Relaxed point defects in SrCa4O5 (C2/m)

Each is one defect in a periodic cell, named by the atoms that it adds and removes. Nearby atoms may have rearranged, and its site needn't be the most stable one. Unless it was free, the lattice is the bulk crystal's, which may come from another functional.

One Sr vacancy (Ca80O100Sr19, charge -2), relaxed in r2SCAN:
199
Lattice="9.8743 -8.6009 -7.3566 -9.8743 -8.6009 7.3566 -3.108 0 -14.7127" pbc="T T T"
O 4.689 -8.601 -18.393
Ca 3.147 -10.32 -17.709
Ca 3.147 -6.882 -17.71
O 1.572 -12.026 -16.984
O 1.557 -8.601 -16.978
O 1.572 -5.176 -16.984
Ca 0.018 -13.748 -16.218
Ca 0.004 -10.321 -16.213
Ca 5.726 -8.601 -16.233
Ca 0.004 -6.881 -16.213
Ca 0.019 -3.454 -16.218
O -1.353 -15.392 -15.551
O -1.353 -1.81 -15.552
O -1.466 -12.038 -15.498
O 4.251 -10.32 -15.502
O -1.465 -8.601 -15.499
O 4.251 -6.882 -15.502
O -1.466 -5.164 -15.498
Sr 2.609 -12.041 -14.716
Sr 2.61 -8.601 -14.722
Sr 2.609 -5.161 -14.716
O 0.977 -13.753 -13.913
O 0.962 -10.32 -13.926
O 6.668 -8.601 -13.946
O 0.962 -6.882 -13.926
O 0.977 -3.448 -13.912
Ca -0.515 -12.063 -13.231
Ca 5.209 -10.321 -13.22
Ca -0.51 -8.601 -13.22
Ca 5.209 -6.88 -13.22
Ca -0.515 -5.139 -13.231
O -2.059 -13.762 -12.453
O -2.059 -3.44 -12.453
O 3.655 -12.04 -12.448
O -2.057 -10.319 -12.447
O 3.651 -8.601 -12.449
O -2.057 -6.882 -12.447
O 3.655 -5.162 -12.448
Ca -3.621 -15.54 -11.826
Ca -3.638 -12.064 -11.757
Ca -3.638 -5.138 -11.757
Ca -3.62 -1.661 -11.826
Ca 2.062 -13.771 -11.745
Ca 2.077 -10.325 -11.74
Ca -3.636 -8.601 -11.745
Ca 7.783 -8.601 -11.75
Ca 2.077 -6.877 -11.74
Ca 2.062 -3.431 -11.745
O -5.192 -13.749 -11.023
O 0.525 -12.039 -11.035
O -5.18 -10.32 -11.038
O 6.228 -10.326 -11.046
O 0.527 -8.601 -11.036
O -5.18 -6.882 -11.038
O 6.228 -6.876 -11.046
O 0.525 -5.162 -11.034
O -5.191 -3.453 -11.023
Ca -1.028 -13.78 -10.348
Ca -6.734 -12.039 -10.33
Ca -1.024 -10.327 -10.336
Ca -6.752 -8.601 -10.323
Ca 4.712 -8.601 -10.329
Ca -1.024 -6.875 -10.336
Ca -6.734 -5.163 -10.33
Ca -1.028 -3.422 -10.348
O 8.772 -8.601 -9.732
O -2.605 -15.472 -9.617
O -2.598 -12.038 -9.625
O -8.284 -10.327 -9.631
O 3.109 -10.318 -9.621
O -2.6 -8.601 -9.622
O -8.284 -6.875 -9.631
O 3.109 -6.883 -9.621
O -2.598 -5.164 -9.626
O -2.605 -1.73 -9.617
Ca -4.153 -13.771 -8.877
Ca 1.56 -12.043 -8.855
Ca -4.158 -10.324 -8.859
Ca 1.564 -8.601 -8.853
Ca -4.158 -6.878 -8.859
Ca 1.56 -5.158 -8.855
Ca -4.153 -3.43 -8.877
Ca 7.351 -10.262 -8.795
Ca -9.957 -8.601 -8.808
Ca 7.351 -6.939 -8.795
O 5.802 -8.601 -8.151
O 0.091 -13.759 -8.145
O -5.62 -12.038 -8.138
O 0.088 -10.321 -8.143
O -5.618 -8.601 -8.138
O 0.088 -6.88 -8.143
O -5.62 -5.164 -8.138
O 0.091 -3.442 -8.145
Sr -1.554 -15.48 -7.356
Sr -1.554 -12.048 -7.356
Sr -7.29 -10.318 -7.357
Sr 4.182 -10.318 -7.355
Sr -1.554 -8.601 -7.356
Sr -7.29 -6.883 -7.357
Sr 4.182 -6.883 -7.355
Sr -1.554 -5.153 -7.356
Sr -1.554 -1.722 -7.356
O -3.199 -13.759 -6.567
O 2.512 -12.038 -6.574
O -3.196 -10.321 -6.569
O -8.911 -8.601 -6.561
O 2.51 -8.601 -6.574
O -3.196 -6.88 -6.569
O 2.512 -5.164 -6.574
O -3.199 -3.442 -6.567
Ca -4.668 -12.043 -5.858
Ca -10.459 -10.262 -5.917
Ca 1.05 -10.324 -5.853
Ca -4.672 -8.601 -5.859
Ca 6.849 -8.601 -5.905
Ca -10.46 -6.939 -5.917
Ca 1.05 -6.878 -5.853
Ca -4.668 -5.158 -5.858
Ca 1.045 -13.771 -5.835
Ca 1.045 -3.43 -5.835
O -0.503 -15.472 -5.095
O -0.51 -12.038 -5.087
O -6.217 -10.318 -5.091
O 5.176 -10.327 -5.081
O -0.508 -8.601 -5.09
O -6.217 -6.883 -5.091
O 5.176 -6.875 -5.081
O -0.51 -5.164 -5.087
O -0.503 -1.73 -5.095
O -11.88 -8.601 -4.98
Ca -2.08 -13.78 -4.364
Ca 3.626 -12.039 -4.382
Ca -2.084 -10.327 -4.376
Ca -7.82 -8.601 -4.383
Ca 3.644 -8.601 -4.389
Ca -2.084 -6.875 -4.376
Ca 3.626 -5.163 -4.382
Ca -2.08 -3.422 -4.364
O 2.083 -13.749 -3.689
O -3.633 -12.039 -3.678
O -9.336 -10.325 -3.666
O 2.072 -10.32 -3.674
O -3.635 -8.601 -3.676
O -9.336 -6.876 -3.666
O 2.072 -6.882 -3.674
O -3.633 -5.163 -3.678
O 2.083 -3.453 -3.689
Ca -5.17 -13.771 -2.967
Ca 0.53 -12.064 -2.955
Ca -5.185 -10.325 -2.972
Ca -10.891 -8.601 -2.963
Ca 0.528 -8.601 -2.967
Ca -5.185 -6.877 -2.972
Ca 0.53 -5.138 -2.956
Ca -5.17 -3.431 -2.967
Ca 0.512 -15.54 -2.886
Ca 0.512 -1.661 -2.886
O -1.049 -13.762 -2.259
O -6.763 -12.04 -2.264
O -1.051 -10.319 -2.266
O -6.759 -8.601 -2.263
O -1.051 -6.882 -2.266
O -6.763 -5.162 -2.264
O -1.049 -3.44 -2.259
Ca -2.593 -12.063 -1.481
Ca -8.317 -10.321 -1.492
Ca -2.598 -8.601 -1.492
Ca -8.316 -6.88 -1.492
Ca -2.593 -5.139 -1.481
O -4.085 -13.753 -0.8
O -4.07 -10.32 -0.786
O -9.776 -8.601 -0.767
O -4.07 -6.882 -0.786
O -4.085 -3.448 -0.8
Sr 0 -13.918 0
Sr -5.717 -12.041 0.004
Sr 0 -10.349 0
Sr -5.718 -8.601 0.01
Sr 0 -6.853 0
Sr -5.717 -5.16 0.004
Sr 0 -3.283 0
O -1.756 -15.392 0.84
O -1.642 -12.038 0.785
O -7.359 -10.32 0.79
O -1.643 -8.601 0.787
O -7.359 -6.882 0.79
O -1.642 -5.164 0.785
O -1.755 -1.809 0.839
Ca -3.127 -13.747 1.506
Ca -3.112 -10.321 1.501
Ca -8.834 -8.601 1.521
Ca -3.112 -6.881 1.501
Ca -3.126 -3.454 1.505
O -4.68 -12.026 2.272
O -4.665 -8.601 2.265
O -4.68 -5.176 2.272
Ca -6.255 -10.32 2.997
Ca -6.255 -6.882 2.997
O -7.797 -8.601 3.681
